Relaxed structures: P42/mnm RuO2(101) on I4/mcm W5Si3(110)

4 cells of RuO2(101) on 3 of W5Si3(110), with [1-1-1] along [1-1-1]; the film is strained by +4.0% and −1.0% in the plane and −1.3% along its normal. The learned potential PET-MAD placed the film on the substrate, for up to three pairs of terminations. DFT then relaxed up to 6 Å on each side of the interface, with the rest of the substrate held and the rest of the film rigid, and the same atoms of each slab alone.

The interface (80 O, 40 Ru, 36 Si and 60 W atoms), relaxed in r2SCAN+rVV10:
216
Lattice="-2.4627 6.785 0 -12.3133 -6.785 0 0 0 38.4" pbc="T T F"
Si -13.549 0.006 6.536
Si -11.088 0.001 6.541
Si -8.623 0.006 6.536
Si -6.163 0.001 6.541
Si -3.698 0.006 6.536
Si -1.238 0.001 6.541
W -12.312 -4.757 7.647
Si -9.853 -3.392 7.636
W -12.317 -2.023 7.649
W -7.392 -2.023 7.649
W -9.85 2.028 7.647
W -4.924 2.028 7.647
Si -7.391 3.393 7.636
Si -2.465 3.393 7.636
W -4.929 4.762 7.649
W -9.85 -1.05 8.594
W -4.925 -1.05 8.594
W -12.313 1.05 8.594
W -7.388 1.05 8.594
W -2.463 1.05 8.594
W -2.462 5.735 8.594
Si -12.313 -5.689 9.979
W -13.543 -3.392 10.024
W -11.082 -3.392 10.025
W -8.618 -3.392 10.024
W -6.157 -3.392 10.025
Si -12.31 -1.097 9.979
Si -7.385 -1.097 9.979
Si -2.459 -1.097 9.979
Si -9.85 1.096 9.979
Si -4.925 1.096 9.979
W -6.155 3.393 10.024
W -3.695 3.393 10.025
W -9.848 -1.001 11.346
W -4.923 -1.001 11.346
W -12.313 0.999 11.346
W -7.387 0.999 11.346
W -2.462 0.999 11.346
W -2.46 5.784 11.346
Si -9.851 -3.393 12.263
Si -7.388 3.393 12.263
Si -2.463 3.392 12.263
W -12.313 -4.756 12.375
W -12.313 -2.029 12.375
W -7.388 -2.029 12.375
W -9.851 2.029 12.375
W -4.925 2.029 12.375
W -4.925 4.756 12.375
Si -13.545 0 13.38
Si -11.082 0 13.38
Si -8.619 0 13.38
Si -6.157 0 13.38
Si -3.694 0 13.38
Si -1.231 0 13.38
W -9.845 -4.749 14.373
W -9.863 -2.036 14.384
W -4.936 -2.021 14.393
W -7.395 2.03 14.364
W -2.433 2.037 14.417
W -2.459 4.752 14.418
Si -12.361 -3.412 14.525
Si -7.381 -3.404 14.482
Si -4.821 3.403 14.481
W -12.293 -1.04 15.43
W -7.377 -1.046 15.4
W -2.463 -0.988 15.429
W -9.846 1.006 15.398
W -4.913 1.025 15.414
W -12.308 -5.787 15.453
W -6.166 3.428 16.645
Si -9.856 -1.094 16.743
Si -12.314 1.078 16.716
Si -7.321 1.061 16.685
W -11.069 -3.444 16.782
W -8.605 -3.398 16.77
Si -5.005 -1.037 16.764
Si -2.46 1.165 16.808
W -8.637 3.363 16.784
Si -2.404 5.692 16.767
W -13.524 -3.399 16.913
W -3.699 3.418 16.87
W -2.523 -0.9 18.091
W -12.19 -0.959 18.184
W -9.901 0.968 18.238
W -4.953 1.087 18.231
W -12.25 -5.915 18.311
W -7.426 -0.952 18.256
W -7.337 2.036 18.933
W -9.736 -4.816 19.049
W -4.935 -1.982 19.015
Si -5.154 3.528 19.036
W -9.852 -2.052 19.062
W -2.713 4.855 19.077
Si -12.241 -3.329 19.169
W -2.222 1.924 19.214
Si -7.453 -3.38 19.308
O -8.426 0.417 19.678
O -14.574 -0.183 20.147
O -3.968 1.473 20.177
O -8.413 3.259 20.352
O -4.295 -1.227 20.627
O -2.342 3.586 20.556
O -10.27 -4.947 20.836
O -10.214 -1.976 20.882
Ru -12.241 -4.99 21.026
Ru -13.276 -1.719 21.065
Ru -10.352 -0.007 21.075
Ru -2.867 -0.019 21.127
Ru -6.14 -1.576 21.247
Ru -4.241 3.462 21.166
Ru -8.965 -3.467 21.264
Ru -7.132 1.679 21.325
O -1.638 1.331 21.829
O -10.414 1.802 21.847
O -12.338 -3.211 21.907
O -12.051 -0.413 21.855
O -6.19 0.226 21.939
O -5.938 3.027 21.942
O -4.368 5.286 21.898
O -7.787 -2.103 21.961
O -14.141 -1.213 22.874
O -9.465 -0.142 22.912
O -3.685 0.519 22.923
O -11.431 -5.264 22.982
O -5.191 -1.793 23.045
O -8.045 2.259 23.006
O -3.316 3.257 23.047
O -9.801 -3.018 23.123
Ru -12.815 0.035 23.638
Ru -11.581 -3.385 23.693
Ru -8.501 -1.681 23.728
Ru -5.39 0.046 23.724
Ru -9.73 1.692 23.682
Ru -2.343 1.74 23.668
Ru -6.659 3.461 23.712
Ru -3.537 5.12 23.679
O -13.3 -3.818 24.442
O -7.51 -3.213 24.434
O -11.811 -1.507 24.385
O -7.139 -0.417 24.439
O -1.346 0.198 24.383
O -11.461 1.255 24.412
O -5.666 1.91 24.415
O -5.282 4.676 24.435
O -13.553 0.493 25.437
O -10.758 -3.521 25.508
O -9.25 -1.187 25.473
O -4.56 -0.112 25.5
O -8.894 1.571 25.484
O -3.08 2.182 25.463
O -7.396 3.901 25.485
O -2.711 4.975 25.475
Ru -9.741 -5.042 26.201
Ru -6.662 -3.346 26.199
Ru -10.972 -1.649 26.199
Ru -3.584 -1.649 26.201
Ru -7.894 0.047 26.201
Ru -0.506 0.047 26.199
Ru -4.816 1.743 26.199
Ru -1.737 3.44 26.201
O -8.406 -3.8 26.935
O -12.716 -2.103 26.935
O -6.88 -1.493 26.923
O -2.249 -0.407 26.935
O -11.189 0.203 26.923
O -6.559 1.289 26.935
O -0.723 1.9 26.923
O -5.033 3.596 26.923
O -10.483 -4.564 27.965
O -10.126 -1.782 27.976
O -4.327 -1.171 27.965
O -14.435 -0.086 27.976
O -8.636 0.525 27.965
O -3.969 1.61 27.976
O -8.279 3.306 27.976
O -2.48 3.917 27.965
Ru -12.191 -5.033 28.722
Ru -9.164 -3.315 28.708
Ru -13.473 -1.619 28.708
Ru -6.034 -1.641 28.722
Ru -10.344 0.056 28.722
Ru -3.007 0.077 28.708
Ru -7.317 1.773 28.708
Ru -4.187 3.448 28.722
O -12.47 -3.169 29.412
O -7.785 -2.096 29.427
O -12.095 -0.399 29.427
O -6.313 0.223 29.412
O -1.629 1.297 29.427
O -10.623 1.92 29.412
O -5.938 2.993 29.427
O -4.466 5.312 29.412
O -11.332 -5.221 30.511
O -9.947 -2.856 30.475
O -5.175 -1.828 30.511
O -14.257 -1.16 30.475
O -9.485 -0.132 30.511
O -3.791 0.536 30.475
O -8.1 2.232 30.475
O -3.328 3.261 30.511
Ru -11.724 -3.249 31.173
Ru -8.428 -1.668 31.18
Ru -12.737 0.029 31.18
Ru -5.567 0.143 31.173
Ru -2.271 1.725 31.18
Ru -9.877 1.84 31.173
Ru -6.581 3.421 31.18
Ru -3.72 5.232 31.173
O -13.277 -3.952 31.892
O -7.678 -3.239 31.859
O -11.988 -1.543 31.859
O -7.121 -0.559 31.892
O -1.522 0.153 31.859
O -11.43 1.137 31.892
O -5.832 1.85 31.859
O -5.274 4.53 31.892

The strained slab of P42/mnm RuO2(101) alone (80 O and 40 Ru atoms), relaxed in r2SCAN+rVV10:
120
Lattice="-2.4627 6.785 0 -12.3133 -6.785 0 0 0 25.6" pbc="T T F"
O -10.446 -4.505 7.111
O -4.289 -1.112 7.111
O -8.599 0.584 7.111
O -2.442 3.977 7.111
O -9.872 -1.822 7.156
O -14.182 -0.126 7.156
O -3.715 1.57 7.156
O -8.025 3.267 7.156
Ru -11.997 -5.207 7.844
Ru -9.144 -3.399 7.827
Ru -5.84 -1.815 7.844
Ru -13.453 -1.702 7.827
Ru -10.15 -0.118 7.844
Ru -2.987 -0.006 7.827
Ru -7.297 1.69 7.827
Ru -3.994 3.274 7.844
O -12.394 -3.231 8.499
O -7.62 -2.203 8.539
O -11.93 -0.507 8.539
O -6.237 0.161 8.499
O -1.463 1.189 8.539
O -10.547 1.857 8.499
O -5.773 2.885 8.539
O -4.39 5.25 8.499
O -11.22 -5.24 9.595
O -9.772 -2.91 9.572
O -5.063 -1.848 9.595
O -14.082 -1.214 9.572
O -9.373 -0.151 9.595
O -3.616 0.483 9.572
O -7.925 2.179 9.572
O -3.216 3.241 9.595
Ru -11.509 -3.389 10.28
Ru -8.395 -1.705 10.294
Ru -12.704 -0.009 10.294
Ru -5.352 0.003 10.28
Ru -9.662 1.699 10.28
Ru -2.238 1.688 10.294
Ru -6.548 3.384 10.294
Ru -3.505 5.092 10.28
O -13.214 -3.857 11.044
O -7.436 -3.237 11.02
O -11.746 -1.541 11.02
O -7.057 -0.465 11.044
O -1.279 0.155 11.02
O -11.367 1.231 11.044
O -5.589 1.851 11.02
O -5.21 4.624 11.044
O -10.643 -3.539 12.08
O -9.168 -1.224 12.065
O -4.487 -0.147 12.08
O -13.478 0.472 12.064
O -8.796 1.55 12.08
O -3.011 2.169 12.064
O -7.321 3.865 12.064
O -2.64 4.942 12.08
Ru -9.663 -5.071 12.804
Ru -6.584 -3.374 12.802
Ru -10.894 -1.678 12.802
Ru -3.506 -1.678 12.804
Ru -7.816 0.018 12.804
Ru -0.428 0.018 12.802
Ru -4.737 1.714 12.802
Ru -1.659 3.411 12.804
O -12.958 -4.914 13.526
O -8.328 -3.829 13.538
O -12.637 -2.132 13.538
O -6.801 -1.522 13.526
O -2.171 -0.436 13.538
O -11.111 0.175 13.526
O -6.481 1.26 13.538
O -4.955 3.567 13.526
O -10.405 -4.593 14.567
O -10.047 -1.811 14.578
O -4.248 -1.2 14.567
O -14.357 -0.115 14.578
O -8.558 0.496 14.567
O -3.891 1.581 14.578
O -8.2 3.277 14.578
O -2.401 3.889 14.567
Ru -12.113 -5.062 15.325
Ru -9.085 -3.344 15.311
Ru -5.956 -1.669 15.325
Ru -13.395 -1.648 15.311
Ru -10.266 0.027 15.325
Ru -2.929 0.048 15.311
Ru -7.239 1.744 15.311
Ru -4.109 3.419 15.325
O -12.392 -3.198 16.014
O -7.707 -2.125 16.03
O -12.017 -0.428 16.03
O -6.235 0.194 16.014
O -1.551 1.268 16.03
O -10.545 1.891 16.014
O -5.86 2.964 16.03
O -4.388 5.283 16.014
O -11.253 -5.249 17.113
O -9.869 -2.885 17.077
O -5.097 -1.857 17.113
O -14.179 -1.189 17.077
O -9.406 -0.161 17.113
O -3.712 0.507 17.077
O -8.022 2.204 17.077
O -3.25 3.232 17.113
Ru -11.646 -3.278 17.776
Ru -8.35 -1.697 17.783
Ru -12.659 0 17.783
Ru -5.489 0.115 17.776
Ru -2.193 1.696 17.783
Ru -9.799 1.811 17.776
Ru -6.503 3.392 17.783
Ru -3.642 5.203 17.776
O -13.199 -3.98 18.495
O -7.6 -3.268 18.461
O -11.91 -1.572 18.461
O -7.043 -0.588 18.495
O -1.444 0.125 18.461
O -11.352 1.108 18.495
O -5.753 1.821 18.461
O -5.196 4.501 18.495

The interface (80 O, 40 Ru, 36 Si and 60 W atoms), relaxed in r2SCAN+rVV10:
216
Lattice="-2.4627 6.785 0 -12.3133 -6.785 0 0 0 40.32" pbc="T T F"
Si -13.544 0.001 7.368
Si -8.618 0.001 7.368
Si -3.693 0.001 7.368
Si -9.846 -3.393 8.314
Si -7.383 3.392 8.314
Si -2.458 3.392 8.314
W -12.283 -4.771 8.422
W -12.348 -2.015 8.424
W -7.423 -2.015 8.424
W -9.821 2.014 8.422
W -4.895 2.014 8.422
W -4.96 4.77 8.424
W -9.943 -1.022 9.307
W -5.018 -1.022 9.307
W -12.217 1.022 9.306
W -7.291 1.022 9.306
W -2.366 1.022 9.306
W -2.555 5.763 9.307
Si -12.294 -5.688 10.717
W -13.547 -3.381 10.733
W -11.074 -3.403 10.729
W -8.622 -3.381 10.733
Si -12.328 -1.095 10.717
Si -7.403 -1.095 10.717
Si -2.478 -1.095 10.717
Si -9.831 1.097 10.717
Si -4.906 1.097 10.717
W -8.612 3.382 10.729
W -6.159 3.404 10.733
W -3.686 3.382 10.729
W -9.848 -1.002 12.059
W -4.922 -1.002 12.059
W -12.313 1.002 12.059
W -7.388 1.002 12.059
W -2.463 1.002 12.059
W -2.46 5.783 12.059
Si -9.851 -3.393 12.98
Si -7.388 3.393 12.98
Si -2.463 3.392 12.98
W -12.313 -4.756 13.092
W -12.313 -2.029 13.092
W -7.388 -2.029 13.092
W -9.851 2.029 13.092
W -4.925 2.029 13.092
W -4.925 4.756 13.092
Si -13.545 0 14.096
Si -11.082 0 14.096
Si -8.619 0 14.096
Si -6.157 0 14.096
Si -3.694 0 14.096
Si -1.231 0 14.096
W -9.851 -4.756 15.1
W -9.851 -2.029 15.1
W -4.925 -2.029 15.1
W -7.388 2.029 15.1
W -2.463 2.029 15.1
W -2.463 4.756 15.1
Si -12.389 -3.396 15.221
Si -7.393 -3.411 15.204
Si -4.912 3.394 15.223
W -12.336 -5.779 16.103
W -12.322 -1.014 16.11
W -7.377 -1.027 16.07
W -9.874 1.002 16.132
W -4.947 0.987 16.148
W -2.45 -0.995 16.166
W -11.089 -3.359 17.429
Si -9.914 -1.101 17.439
W -8.628 -3.417 17.493
Si -4.883 -1.149 17.533
Si -12.343 1.081 17.467
Si -7.417 1.077 17.472
Si -2.469 1.121 17.519
W -8.626 3.351 17.483
W -6.155 3.365 17.481
W -3.699 3.367 17.519
Si -2.469 5.729 17.528
W -13.538 -3.348 17.608
W -7.402 -1.121 18.675
W -12.33 -5.606 18.822
W -12.295 -0.965 18.919
W -2.447 -0.989 18.92
W -9.835 0.943 18.922
W -5.09 0.931 18.879
W -9.851 -4.681 19.703
W -9.788 -1.868 19.846
W -7.479 2.056 19.846
W -2.409 4.564 19.846
Si -7.456 -3.454 19.879
Si -11.99 -3.315 19.935
W -2.664 1.796 19.94
Si -4.881 3.37 19.874
W -4.8 -2.096 19.951
Si -6.442 -0.269 20.762
Si -0.759 0.015 20.773
Si -11.586 0.016 21.119
O -1.912 3.315 21.32
O -7.846 0.488 21.399
O -7.592 3.19 21.502
O -9.727 -5.232 21.647
O -3.811 -1.421 21.557
O -14.276 -0.725 21.596
O -3.6 1.365 21.593
O -9.453 -2.099 21.676
Ru -12.815 -2.11 21.968
Ru -9.582 -0.18 22.1
Ru -11.703 -5.317 22.212
Ru -8.417 -3.686 22.231
Ru -2.489 -0.123 22.196
Ru -3.718 3.332 22.163
Ru -6.478 1.658 22.325
Ru -5.574 -1.739 22.371
O -11.548 -0.651 22.73
O -11.75 -3.476 22.846
O -9.857 1.614 22.883
O -7.246 -2.358 23.017
O -1.155 1.141 22.969
O -3.912 5.121 22.968
O -5.697 0.052 23.125
O -5.314 2.928 23.073
O -10.862 -5.49 24.031
O -13.587 -1.488 23.988
O -8.871 -0.354 24.039
O -7.436 2.036 24.043
O -2.794 3.096 24.026
O -9.254 -3.219 24.059
O -3.156 0.308 24.12
O -4.629 -1.99 24.184
Ru -11.017 -3.586 24.716
Ru -12.282 -0.215 24.716
Ru -9.156 1.486 24.737
Ru -3.006 4.947 24.709
Ru -7.964 -1.917 24.783
Ru -1.816 1.563 24.76
Ru -6.087 3.276 24.808
Ru -4.872 -0.151 24.851
O -11.251 -1.716 25.427
O -12.752 -4.001 25.482
O -6.96 -3.429 25.482
O -6.605 -0.651 25.544
O -0.803 0.021 25.459
O -10.91 1.046 25.465
O -5.133 1.716 25.509
O -4.73 4.492 25.522
O -10.205 -3.717 26.542
O -8.702 -1.407 26.541
O -12.998 0.276 26.501
O -2.547 2.006 26.534
O -2.175 4.776 26.526
O -4.024 -0.318 26.603
O -8.344 1.37 26.55
O -6.853 3.692 26.572
Ru -10.428 -1.85 27.268
Ru -7.35 -0.154 27.27
Ru -11.66 1.543 27.27
Ru -4.272 1.542 27.268
Ru -8.581 3.239 27.268
Ru -1.193 3.239 27.27
Ru -5.503 4.935 27.27
Ru -2.425 6.631 27.268
O -12.492 -5.086 27.992
O -7.862 -4 28.004
O -12.172 -2.304 28.004
O -6.336 -1.693 27.992
O -1.705 -0.608 28.004
O -10.645 0.003 27.992
O -6.015 1.088 28.004
O -4.489 3.395 27.992
O -9.94 -4.764 29.034
O -9.582 -1.983 29.045
O -3.783 -1.372 29.034
O -13.891 -0.287 29.045
O -8.092 0.324 29.034
O -3.425 1.409 29.045
O -7.735 3.106 29.045
O -1.936 3.717 29.034
Ru -11.647 -5.234 29.791
Ru -8.62 -3.516 29.777
Ru -12.929 -1.82 29.777
Ru -5.491 -1.841 29.791
Ru -9.8 -0.145 29.791
Ru -2.463 -0.124 29.777
Ru -6.773 1.572 29.777
Ru -3.644 3.247 29.791
O -11.926 -3.37 30.48
O -7.242 -2.296 30.496
O -11.551 -0.6 30.496
O -5.769 0.023 30.48
O -1.085 1.096 30.496
O -10.079 1.719 30.48
O -5.395 2.792 30.496
O -3.922 5.111 30.48
O -9.403 -3.057 31.544
O -13.713 -1.361 31.544
O -3.247 0.335 31.544
O -7.556 2.032 31.544
O -10.788 -5.421 31.579
O -4.631 -2.029 31.579
O -8.941 -0.333 31.579
O -2.784 3.06 31.579
Ru -11.18 -3.45 32.242
Ru -7.884 -1.868 32.249
Ru -12.194 -0.172 32.249
Ru -5.023 -0.057 32.242
Ru -1.727 1.524 32.249
Ru -9.333 1.639 32.242
Ru -6.037 3.22 32.249
Ru -3.176 5.031 32.242
O -7.135 -3.44 32.928
O -11.444 -1.744 32.928
O -0.978 -0.047 32.928
O -5.288 1.649 32.928
O -12.734 -4.152 32.961
O -6.577 -0.76 32.961
O -10.887 0.936 32.961
O -4.73 4.329 32.961

The interface (80 O, 40 Ru, 36 Si and 60 W atoms), relaxed in r2SCAN+rVV10:
216
Lattice="-2.4627 6.785 0 -12.3133 -6.785 0 0 0 38.4" pbc="T T F"
Si -9.852 -3.392 6.555
Si -7.389 3.393 6.555
Si -2.464 3.393 6.555
W -12.311 -4.657 6.797
W -12.313 -2.126 6.797
W -7.387 -2.126 6.797
W -9.848 2.128 6.797
W -4.923 2.128 6.797
W -4.925 4.659 6.797
W -9.847 -1.079 7.632
W -4.922 -1.079 7.632
W -12.31 1.084 7.636
W -7.385 1.084 7.636
W -2.459 1.084 7.636
W -2.459 5.706 7.632
Si -12.314 -5.713 9.016
W -11.069 -3.393 9.001
W -8.627 -3.391 8.999
Si -12.309 -1.071 9.013
Si -7.384 -1.071 9.013
Si -2.458 -1.071 9.013
Si -9.851 1.072 9.016
Si -4.926 1.072 9.016
W -8.607 3.391 9.001
W -6.165 3.394 8.999
W -3.681 3.391 9.001
W -1.239 3.394 8.999
W -9.848 -1.014 10.335
W -4.923 -1.014 10.335
W -12.311 1.014 10.334
W -7.386 1.014 10.334
W -2.461 1.014 10.334
W -2.46 5.771 10.335
Si -9.851 -3.393 11.28
Si -7.388 3.392 11.28
Si -2.463 3.392 11.28
W -12.312 -4.752 11.374
W -12.313 -2.031 11.373
W -7.388 -2.031 11.373
W -9.85 2.033 11.374
W -4.924 2.033 11.374
W -4.925 4.754 11.373
Si -13.545 0 12.378
Si -11.082 0 12.378
Si -8.619 0 12.378
Si -6.157 0 12.378
Si -3.694 0 12.378
Si -1.231 0 12.378
W -9.851 -4.756 13.382
W -9.851 -2.029 13.382
W -4.925 -2.029 13.382
W -7.388 2.029 13.382
W -2.463 2.029 13.382
W -2.463 4.756 13.382
Si -12.313 -3.393 13.495
Si -7.388 -3.393 13.495
Si -4.925 3.392 13.495
W -12.319 -5.774 14.383
W -12.3 -1.01 14.399
W -7.391 -1.023 14.367
W -2.441 -0.987 14.402
W -9.859 0.99 14.39
W -4.945 0.973 14.393
Si -7.38 1.083 15.714
W -13.544 -3.358 15.833
W -11.089 -3.38 15.793
W -8.625 -3.417 15.791
Si -9.856 -1.133 15.817
Si -4.931 -1.118 15.773
Si -12.334 1.087 15.77
Si -2.458 1.108 15.783
W -8.633 3.363 15.806
W -6.152 3.412 15.768
W -3.694 3.367 15.772
Si -2.471 5.697 15.764
W -12.34 -5.637 17.102
W -7.434 -1.086 17.068
W -2.39 -1.115 17.144
W -9.914 1.035 17.123
W -4.986 1.077 17.119
W -12.234 -1.07 17.191
W -7.354 1.997 17.999
W -9.782 -4.637 18.164
Si -7.354 -3.397 18.239
W -4.962 -2.155 18.171
W -2.492 2.109 18.21
Si -4.936 3.37 18.167
W -2.494 4.8 18.173
Si -12.432 -3.367 18.287
W -9.833 -2.079 18.367
Si -3.722 -0.044 18.91
Si -13.556 0.11 18.956
Si -6.202 -0.14 19.05
Si -1.25 0.137 19.082
Si -8.664 0.198 19.138
Si -11.103 0.078 19.189
O -10.133 -3.502 19.904
O -8.239 1.513 20.142
O -7.171 4.118 20.142
O -8.8 -1.153 20.168
O -2.767 2.287 20.194
O -2.396 4.87 20.178
O -3.954 -0.089 20.517
O -13.3 0.326 20.544
Ru -1.293 3.374 20.868
Ru -6.324 -3.419 20.978
Ru -10.636 -1.617 20.978
Ru -11.801 1.622 20.971
Ru -7.212 -0.09 21.118
Ru -4.39 1.763 21.129
Ru -0.35 -0.068 21.182
Ru -5.702 4.957 21.173
O -8.005 -3.945 21.701
O -12.328 -2.173 21.695
O -12.747 -4.994 21.75
O -6.521 -1.676 21.821
O -10.879 0.128 21.846
O -4.737 3.506 21.849
O -1.921 -0.655 21.941
O -6.043 1.197 21.893
O -2.094 3.863 22.747
O -10.153 -4.605 22.779
O -9.736 -1.873 22.79
O -7.896 3.172 22.803
O -4.003 -1.283 22.883
O -8.274 0.444 22.868
O -3.523 1.543 22.857
O -14.03 -0.182 22.966
Ru -8.783 -3.425 23.505
Ru -13.065 -1.727 23.53
Ru -11.849 -5.119 23.559
Ru -5.72 -1.79 23.594
Ru -2.635 -0.059 23.628
Ru -9.99 -0.019 23.568
Ru -6.912 1.665 23.583
Ru -3.796 3.373 23.579
O -12.106 -3.267 24.262
O -7.434 -2.218 24.314
O -11.705 -0.512 24.33
O -5.961 0.103 24.317
O -1.254 1.188 24.328
O -10.266 1.825 24.283
O -5.544 2.89 24.332
O -4.105 5.203 24.328
O -10.994 -5.27 25.349
O -9.527 -2.955 25.313
O -13.819 -1.284 25.342
O -7.682 2.141 25.339
O -4.847 -1.891 25.378
O -9.149 -0.184 25.363
O -3.383 0.455 25.369
O -2.966 3.214 25.361
Ru -11.247 -3.418 26.082
Ru -8.169 -1.721 26.084
Ru -12.479 -0.025 26.084
Ru -5.091 -0.025 26.082
Ru -9.4 1.671 26.082
Ru -2.012 1.671 26.084
Ru -6.322 3.367 26.084
Ru -3.244 5.064 26.082
O -12.991 -3.872 26.818
O -7.155 -3.261 26.806
O -11.464 -1.565 26.806
O -6.834 -0.479 26.818
O -0.998 0.131 26.806
O -11.144 1.217 26.818
O -5.308 1.828 26.806
O -4.987 4.609 26.818
O -8.911 -1.243 27.848
O -13.221 0.453 27.848
O -2.755 2.149 27.848
O -7.064 3.845 27.848
O -10.401 -3.551 27.859
O -4.244 -0.158 27.859
O -8.554 1.538 27.859
O -2.397 4.931 27.859
Ru -9.439 -5.084 28.591
Ru -6.309 -3.409 28.605
Ru -10.619 -1.713 28.605
Ru -3.282 -1.691 28.591
Ru -7.592 0.005 28.591
Ru -0.153 -0.016 28.605
Ru -4.463 1.68 28.605
Ru -1.435 3.397 28.591
O -12.745 -4.938 29.295
O -8.06 -3.864 29.31
O -12.37 -2.168 29.31
O -6.588 -1.545 29.295
O -1.904 -0.472 29.31
O -10.898 0.151 29.295
O -6.213 1.225 29.31
O -4.741 3.544 29.295
O -10.222 -4.625 30.358
O -9.76 -1.9 30.394
O -4.066 -1.232 30.358
O -14.069 -0.204 30.394
O -8.375 0.464 30.358
O -3.603 1.492 30.394
O -7.913 3.188 30.394
O -2.219 3.856 30.358
Ru -11.999 -5.018 31.056
Ru -8.703 -3.436 31.063
Ru -13.013 -1.74 31.063
Ru -5.842 -1.625 31.056
Ru -2.546 -0.044 31.063
Ru -10.152 0.071 31.056
Ru -6.856 1.653 31.063
Ru -3.995 3.464 31.056
O -12.263 -3.311 31.742
O -6.107 0.081 31.742
O -10.416 1.778 31.742
O -4.26 5.17 31.742
O -7.396 -2.328 31.775
O -11.706 -0.631 31.775
O -1.239 1.065 31.775
O -5.549 2.761 31.775
